Relaxed structures from a DFT study of interstitial Ru at the Lomer edge dislocation in Si (Fd-3m)

They can include metastable forms and reference structures, such as a clean host or a free molecule. Learned potentials proposed many of the starting structures, and made any amorphous part.

The defect in the dipole's cell (RuSi560, charge -1, net moment 1 μB), relaxed in r2SCAN:
561
Lattice="19.118 -19.3038 -1.9265 19.1181 19.3038 1.9234 0 0 15.3992" pbc="T T T"
Si 19.216 -17.245 0
Si 21.229 -15.861 -0.001
Si 17.404 -15.84 0.002
Si 15.891 -11.694 -0.002
Si 19.632 -11.74 -0.002
Si 23.477 -11.719 -0.002
Si 12.12 -11.583 -0.004
Si 14.042 -10.313 -0.002
Si 17.779 -10.328 -0.002
Si 21.552 -10.341 -0.002
Si 25.454 -10.347 -0.003
Si 8.28 -6.483 0
Si 12.114 -6.483 -0.001
Si 15.82 -6.321 -0.001
Si 19.524 -6.196 -0.002
Si 23.401 -6.153 -0.003
Si 31.351 -6.087 -0.002
Si 27.384 -5.992 -0.002
Si 10.197 -5.245 -0.001
Si 6.5 -5.031 -0.001
Si 13.895 -5.031 -0.001
Si 17.567 -4.82 -0.002
Si 21.382 -4.8 -0.002
Si 25.285 -4.715 -0.002
Si 33.392 -4.749 -0.003
Si 29.429 -4.627 -0.002
Ru 28.325 -1.507 -0.001
Si 9.004 -1.249 -0.001
Si 11.382 -1.25 0
Si 5.428 -0.765 0
Si 14.954 -0.765 -0.001
Si 1.573 -0.709 0
Si 18.802 -0.705 -0.001
Si 22.64 -0.657 -0.002
Si 35.961 -0.666 -0.003
Si 32.083 -0.56 -0.003
Si 26.161 -0.521 -0.002
Si 29.469 -3.015 1.759
Si 18.87 -18.591 1.925
Si 17.588 -14.487 1.925
Si 21.406 -14.489 1.923
Si 19.537 -13.105 1.924
Si 23.404 -13.123 1.923
Si 15.821 -13.009 1.922
Si 10.196 -9.029 1.923
Si 14.045 -9.027 1.923
Si 17.78 -8.992 1.923
Si 21.552 -8.949 1.922
Si 25.458 -8.908 1.921
Si 29.321 -8.902 1.921
Si 8.267 -7.759 1.925
Si 12.124 -7.76 1.924
Si 15.887 -7.635 1.924
Si 19.621 -7.564 1.923
Si 23.467 -7.557 1.921
Si 27.385 -7.448 1.916
Si 10.194 -3.999 1.925
Si 6.593 -3.73 1.925
Si 13.797 -3.731 1.925
Si 17.363 -3.465 1.924
Si 21.17 -3.428 1.921
Si 33.565 -3.353 1.923
Si 25.08 -3.317 1.914
Si 8.509 -2.482 1.925
Si 11.88 -2.483 1.925
Si 5.005 -2.1 1.925
Si 15.383 -2.099 1.924
Si 19.161 -2.05 1.923
Si 22.998 -2.011 1.924
Si 35.636 -2.022 1.921
Si 31.701 -1.916 1.905
Si 26.857 -1.783 1.852
Si 7.945 1.901 1.925
Si 12.438 1.9 1.925
Si 3.952 2.027 1.925
Si 16.429 2.028 1.926
Si 20.278 2.063 1.927
Si 34.544 2.099 1.925
Si 27.618 2.338 1.858
Si 30.996 2.43 1.912
Si 10.192 3.122 1.925
Si 6.053 3.352 1.924
Si 14.33 3.351 1.925
Si 18.269 3.444 1.926
Si 22.064 3.501 1.943
Si 25.73 3.667 1.911
Si 32.915 3.692 1.919
Si 29.275 3.911 1.897
Si 8.262 7.503 1.924
Si 12.13 7.498 1.924
Si 16.035 7.575 1.925
Si 19.874 7.568 1.925
Si 23.619 7.606 1.922
Si 27.382 7.724 1.92
Si 10.198 8.948 1.924
Si 14.061 8.944 1.924
Si 17.955 8.961 1.925
Si 21.732 8.973 1.923
Si 25.462 8.994 1.923
Si 29.312 8.993 1.921
Si 23.695 12.983 1.923
Si 16.148 13.128 1.924
Si 20.001 13.1 1.924
Si 18.146 14.493 1.924
Si 21.949 14.482 1.924
Si 24.027 2.156 1.975
Si 19.213 -17.246 3.849
Si 21.228 -15.86 3.849
Si 17.399 -15.844 3.849
Si 15.89 -11.696 3.847
Si 19.632 -11.739 3.848
Si 23.477 -11.718 3.847
Si 12.117 -11.59 3.839
Si 14.039 -10.318 3.844
Si 17.778 -10.329 3.848
Si 21.552 -10.34 3.847
Si 25.454 -10.345 3.846
Si 12.113 -6.484 3.849
Si 19.522 -6.197 3.848
Si 23.39 -6.155 3.846
Si 27.366 -5.971 3.82
Si 31.266 -5.983 3.824
Si 10.195 -5.246 3.85
Si 13.893 -5.033 3.849
Si 17.566 -4.823 3.849
Si 21.38 -4.801 3.845
Si 25.273 -4.719 3.833
Si 33.362 -4.736 3.845
Si 29.318 -4.454 3.759
Si 9.004 -1.247 3.85
Si 14.964 -0.765 3.85
Si 18.827 -0.706 3.85
Si 35.931 -0.667 3.848
Si 31.999 -0.557 3.838
Si 26.609 -0.534 3.841
Si 12.832 0.548 3.85
Si 16.767 0.672 3.85
Si 34.119 0.762 3.847
Si 28.115 1.213 3.844
Si 30.502 1.204 3.841
Si 10.193 4.585 3.85
Si 6.177 4.752 3.849
Si 25.622 4.987 3.832
Si 33.013 4.999 3.841
Si 29.298 5.181 3.82
Si 8.235 6.053 3.849
Si 23.692 6.285 3.841
Si 27.396 6.446 3.843
Si 31.216 6.432 3.835
Si 21.735 10.309 3.849
Si 25.464 10.279 3.848
Si 19.894 11.734 3.85
Si 23.624 11.67 3.849
Si 22.144 15.839 3.849
Si 18.343 15.862 3.849
Si 20.344 17.251 3.849
Si 8.278 -6.484 3.851
Si 15.818 -6.324 3.85
Si 6.498 -5.032 3.85
Si 11.384 -1.249 3.85
Si 5.423 -0.765 3.851
Si 1.56 -0.708 3.851
Si 22.692 -0.66 3.851
Si 7.554 0.548 3.85
Si 3.619 0.672 3.851
Si 20.634 0.717 3.85
Si 24.493 0.779 3.863
Si 14.209 4.749 3.851
Si 18.099 4.814 3.852
Si 21.899 4.84 3.865
Si 12.152 6.05 3.85
Si 16.103 6.175 3.851
Si 19.957 6.212 3.857
Si 17.965 10.347 3.852
Si 14.074 10.366 3.86
Si 16.054 11.734 3.853
Si 12.161 11.819 3.861
Si 18.863 -18.592 5.773
Si 17.587 -14.489 5.773
Si 21.406 -14.488 5.773
Si 19.536 -13.107 5.772
Si 23.405 -13.12 5.773
Si 15.822 -13.009 5.773
Si 10.196 -9.032 5.775
Si 14.039 -9.035 5.774
Si 17.778 -8.993 5.773
Si 21.551 -8.95 5.772
Si 25.459 -8.9 5.765
Si 29.313 -8.891 5.766
Si 8.267 -7.762 5.775
Si 12.123 -7.761 5.774
Si 15.882 -7.641 5.774
Si 19.62 -7.565 5.772
Si 23.464 -7.556 5.77
Si 27.385 -7.431 5.755
Si 10.194 -3.998 5.774
Si 6.588 -3.729 5.775
Si 13.802 -3.73 5.774
Si 17.379 -3.464 5.773
Si 21.203 -3.434 5.772
Si 25.151 -3.335 5.767
Si 33.476 -3.339 5.771
Si 29.308 -3.08 5.754
Si 8.507 -2.482 5.774
Si 11.882 -2.483 5.774
Si 4.995 -2.101 5.775
Si 15.393 -2.101 5.773
Si 19.184 -2.053 5.773
Si 23.042 -2.016 5.771
Si 35.585 -2.02 5.772
Si 27.037 -1.878 5.763
Si 31.581 -1.89 5.769
Si 7.944 1.901 5.775
Si 12.441 1.9 5.775
Si 3.95 2.027 5.775
Si 16.436 2.026 5.775
Si 20.291 2.059 5.776
Si 24.077 2.108 5.78
Si 34.534 2.095 5.771
Si 27.622 2.453 5.767
Si 30.998 2.451 5.763
Si 10.193 3.122 5.775
Si 6.052 3.353 5.775
Si 14.334 3.35 5.776
Si 18.277 3.442 5.776
Si 22.097 3.471 5.779
Si 25.702 3.704 5.771
Si 32.919 3.701 5.769
Si 29.31 3.968 5.767
Si 8.261 7.504 5.774
Si 12.129 7.5 5.775
Si 16.037 7.573 5.78
Si 19.872 7.572 5.78
Si 23.624 7.603 5.768
Si 27.386 7.722 5.77
Si 14.064 8.939 5.782
Si 10.196 8.952 5.773
Si 17.954 8.963 5.779
Si 21.735 8.97 5.772
Si 25.465 8.992 5.772
Si 29.313 8.992 5.771
Si 23.69 12.983 5.774
Si 16.127 13.137 5.777
Si 19.991 13.101 5.776
Si 18.132 14.495 5.774
Si 21.943 14.481 5.774
Si 19.213 -17.247 7.697
Si 21.227 -15.861 7.697
Si 17.399 -15.844 7.697
Si 15.89 -11.696 7.7
Si 19.632 -11.74 7.697
Si 23.48 -11.713 7.697
Si 12.117 -11.591 7.709
Si 14.038 -10.318 7.703
Si 17.778 -10.329 7.698
Si 21.551 -10.341 7.697
Si 25.458 -10.334 7.697
Si 8.277 -6.484 7.699
Si 12.113 -6.484 7.699
Si 15.819 -6.323 7.697
Si 19.524 -6.198 7.697
Si 23.392 -6.158 7.697
Si 27.353 -6.004 7.697
Si 31.272 -6.009 7.697
Si 10.195 -5.246 7.699
Si 6.496 -5.032 7.699
Si 13.894 -5.033 7.699
Si 17.568 -4.823 7.697
Si 21.384 -4.804 7.698
Si 25.279 -4.724 7.697
Si 33.346 -4.731 7.698
Si 29.312 -4.537 7.697
Si 9.004 -1.247 7.698
Si 11.385 -1.249 7.699
Si 5.419 -0.766 7.699
Si 14.968 -0.766 7.698
Si 1.553 -0.709 7.699
Si 18.835 -0.709 7.698
Si 22.708 -0.665 7.698
Si 35.918 -0.667 7.696
Si 26.645 -0.547 7.698
Si 31.976 -0.547 7.697
Si 7.552 0.547 7.699
Si 12.835 0.547 7.699
Si 3.615 0.671 7.699
Si 16.772 0.67 7.698
Si 20.644 0.712 7.698
Si 24.512 0.772 7.698
Si 34.109 0.763 7.696
Si 28.118 1.228 7.697
Si 30.502 1.229 7.698
Si 10.193 4.587 7.7
Si 6.178 4.754 7.699
Si 14.209 4.75 7.7
Si 18.102 4.812 7.701
Si 21.913 4.825 7.699
Si 25.611 5.004 7.698
Si 33.014 5.002 7.697
Si 29.314 5.211 7.698
Si 8.235 6.056 7.7
Si 12.152 6.053 7.7
Si 16.104 6.174 7.704
Si 19.966 6.202 7.699
Si 23.685 6.297 7.698
Si 27.396 6.451 7.698
Si 31.23 6.45 7.697
Si 21.735 10.306 7.699
Si 25.464 10.276 7.699
Si 14.052 10.394 7.694
Si 17.957 10.354 7.701
Si 16.045 11.741 7.701
Si 19.892 11.732 7.699
Si 23.623 11.668 7.699
Si 12.128 11.863 7.684
Si 22.128 15.84 7.699
Si 18.306 15.867 7.699
Si 20.322 17.25 7.698
Si 18.87 -18.591 9.621
Si 17.588 -14.487 9.621
Si 21.406 -14.488 9.621
Si 19.537 -13.106 9.621
Si 23.405 -13.121 9.62
Si 15.821 -13.009 9.625
Si 10.195 -9.029 9.625
Si 14.044 -9.027 9.624
Si 17.779 -8.992 9.623
Si 21.551 -8.951 9.622
Si 25.46 -8.9 9.629
Si 29.313 -8.892 9.628
Si 8.266 -7.76 9.624
Si 12.123 -7.76 9.624
Si 15.886 -7.636 9.623
Si 19.621 -7.565 9.623
Si 23.464 -7.557 9.624
Si 27.385 -7.432 9.639
Si 10.194 -3.998 9.623
Si 6.588 -3.729 9.623
Si 13.802 -3.729 9.623
Si 17.379 -3.464 9.622
Si 21.203 -3.434 9.623
Si 25.151 -3.335 9.627
Si 33.476 -3.338 9.624
Si 29.309 -3.08 9.641
Si 8.507 -2.482 9.623
Si 11.882 -2.483 9.623
Si 4.995 -2.101 9.624
Si 15.393 -2.101 9.623
Si 19.184 -2.053 9.623
Si 23.042 -2.016 9.624
Si 35.585 -2.02 9.622
Si 27.037 -1.878 9.631
Si 31.581 -1.89 9.625
Si 7.944 1.901 9.623
Si 12.441 1.899 9.623
Si 3.95 2.027 9.623
Si 16.437 2.026 9.622
Si 20.293 2.057 9.621
Si 24.077 2.108 9.617
Si 34.534 2.094 9.621
Si 27.622 2.453 9.628
Si 30.998 2.45 9.632
Si 10.192 3.122 9.623
Si 14.333 3.349 9.623
Si 6.052 3.353 9.623
Si 18.28 3.438 9.622
Si 22.098 3.47 9.618
Si 25.702 3.703 9.625
Si 32.92 3.701 9.625
Si 29.31 3.968 9.628
Si 8.261 7.51 9.623
Si 12.126 7.507 9.623
Si 16.028 7.585 9.623
Si 19.87 7.572 9.618
Si 23.623 7.603 9.629
Si 27.385 7.722 9.626
Si 10.194 8.962 9.623
Si 14.05 8.961 9.623
Si 17.952 8.964 9.621
Si 21.734 8.97 9.625
Si 25.465 8.991 9.625
Si 29.313 8.992 9.624
Si 23.688 12.984 9.622
Si 16.117 13.143 9.624
Si 19.986 13.103 9.623
Si 18.124 14.495 9.623
Si 21.938 14.481 9.623
Si 19.217 -17.245 11.546
Si 21.23 -15.86 11.546
Si 17.404 -15.84 11.544
Si 15.891 -11.694 11.549
Si 19.632 -11.74 11.547
Si 23.477 -11.719 11.547
Si 14.042 -10.314 11.549
Si 17.779 -10.328 11.548
Si 21.552 -10.341 11.547
Si 25.454 -10.346 11.548
Si 8.277 -6.483 11.549
Si 12.113 -6.483 11.548
Si 15.82 -6.321 11.548
Si 19.523 -6.196 11.547
Si 23.39 -6.156 11.548
Si 10.195 -5.245 11.548
Si 6.497 -5.031 11.548
Si 13.894 -5.032 11.548
Si 17.567 -4.821 11.548
Si 33.363 -4.737 11.549
Si 9.004 -1.247 11.548
Si 11.384 -1.249 11.548
Si 5.423 -0.765 11.548
Si 14.964 -0.765 11.547
Si 1.56 -0.708 11.548
Si 18.827 -0.706 11.546
Si 22.692 -0.662 11.546
Si 35.931 -0.667 11.545
Si 7.554 0.548 11.548
Si 12.832 0.547 11.548
Si 3.619 0.672 11.548
Si 16.767 0.672 11.547
Si 20.635 0.716 11.547
Si 24.494 0.778 11.534
Si 34.119 0.762 11.546
Si 10.192 4.587 11.547
Si 6.178 4.753 11.547
Si 14.208 4.75 11.546
Si 18.099 4.813 11.543
Si 21.9 4.839 11.532
Si 8.235 6.056 11.547
Si 12.151 6.053 11.546
Si 16.103 6.174 11.543
Si 19.958 6.211 11.54
Si 17.959 10.349 11.546
Si 21.732 10.31 11.548
Si 25.463 10.279 11.548
Si 16.046 11.738 11.547
Si 19.889 11.735 11.547
Si 23.621 11.67 11.547
Si 22.128 15.84 11.547
Si 18.306 15.867 11.548
Si 20.322 17.25 11.547
Si 12.12 -11.584 11.552
Si 27.367 -5.971 11.574
Si 31.267 -5.984 11.571
Si 21.381 -4.801 11.55
Si 25.273 -4.72 11.561
Si 29.318 -4.454 11.635
Si 31.999 -0.557 11.556
Si 26.609 -0.534 11.555
Si 28.115 1.213 11.551
Si 30.502 1.204 11.554
Si 25.622 4.986 11.563
Si 33.013 4.999 11.553
Si 29.298 5.181 11.575
Si 23.693 6.285 11.555
Si 27.396 6.445 11.552
Si 31.216 6.431 11.56
Si 14.052 10.394 11.553
Si 12.128 11.863 11.563
Si 24.027 2.156 13.422
Si 18.886 -18.59 13.473
Si 17.587 -14.488 13.472
Si 21.406 -14.489 13.472
Si 19.536 -13.107 13.472
Si 23.404 -13.123 13.472
Si 15.821 -13.009 13.473
Si 10.196 -9.027 13.474
Si 14.045 -9.026 13.473
Si 17.78 -8.991 13.473
Si 21.553 -8.95 13.472
Si 25.458 -8.908 13.473
Si 29.321 -8.902 13.473
Si 8.267 -7.759 13.474
Si 12.124 -7.759 13.473
Si 15.887 -7.635 13.473
Si 19.622 -7.564 13.473
Si 23.467 -7.557 13.473
Si 27.385 -7.448 13.479
Si 10.194 -3.999 13.473
Si 6.592 -3.73 13.473
Si 13.797 -3.73 13.473
Si 17.364 -3.464 13.472
Si 21.17 -3.429 13.474
Si 33.564 -3.353 13.471
Si 25.081 -3.317 13.481
Si 8.509 -2.482 13.473
Si 11.88 -2.483 13.473
Si 5.004 -2.099 13.474
Si 15.383 -2.099 13.473
Si 19.162 -2.049 13.474
Si 22.999 -2.012 13.472
Si 35.635 -2.022 13.473
Si 31.7 -1.916 13.489
Si 26.858 -1.784 13.543
Si 7.945 1.901 13.472
Si 12.438 1.9 13.472
Si 3.952 2.027 13.473
Si 16.429 2.028 13.471
Si 20.278 2.063 13.469
Si 34.544 2.099 13.468
Si 27.618 2.338 13.537
Si 30.997 2.431 13.484
Si 10.192 3.123 13.472
Si 6.053 3.353 13.472
Si 14.329 3.351 13.472
Si 18.269 3.445 13.47
Si 22.064 3.501 13.454
Si 25.73 3.667 13.485
Si 32.916 3.692 13.476
Si 29.276 3.911 13.499
Si 8.262 7.504 13.473
Si 12.129 7.499 13.472
Si 16.037 7.572 13.468
Si 19.874 7.567 13.47
Si 23.619 7.606 13.474
Si 27.382 7.724 13.475
Si 14.065 8.938 13.465
Si 10.196 8.951 13.474
Si 17.956 8.96 13.471
Si 21.732 8.972 13.472
Si 25.462 8.993 13.473
Si 29.312 8.993 13.474
Si 23.69 12.984 13.471
Si 16.127 13.136 13.47
Si 19.99 13.102 13.471
Si 18.131 14.495 13.473
Si 21.942 14.482 13.472
Si 29.468 -3.015 13.636
Si 7.556 0.549 15.398
Si 12.827 0.549 15.398
Si 3.626 0.672 15.399
Si 16.753 0.675 15.398
Si 20.601 0.721 15.398
Si 34.161 0.772 15.396
Si 24.321 0.923 15.398
Si 28.156 0.954 15.397
Si 30.55 1.154 15.397
Si 10.193 4.585 15.398
Si 14.209 4.749 15.398
Si 6.177 4.752 15.398
Si 18.099 4.813 15.398
Si 21.906 4.831 15.398
Si 25.612 4.987 15.398
Si 33.014 4.999 15.397
Si 29.303 5.194 15.397
Si 12.153 6.05 15.398
Si 8.235 6.053 15.398
Si 16.103 6.174 15.397
Si 19.961 6.205 15.398
Si 23.688 6.29 15.398
Si 27.391 6.444 15.398
Si 31.222 6.439 15.397
Si 17.965 10.347 15.396
Si 21.734 10.309 15.397
Si 25.463 10.279 15.397
Si 14.074 10.365 15.387
Si 16.054 11.733 15.395
Si 19.894 11.734 15.397
Si 23.623 11.67 15.397
Si 12.161 11.819 15.386
Si 22.143 15.839 15.397
Si 18.342 15.863 15.398
Si 20.344 17.251 15.397
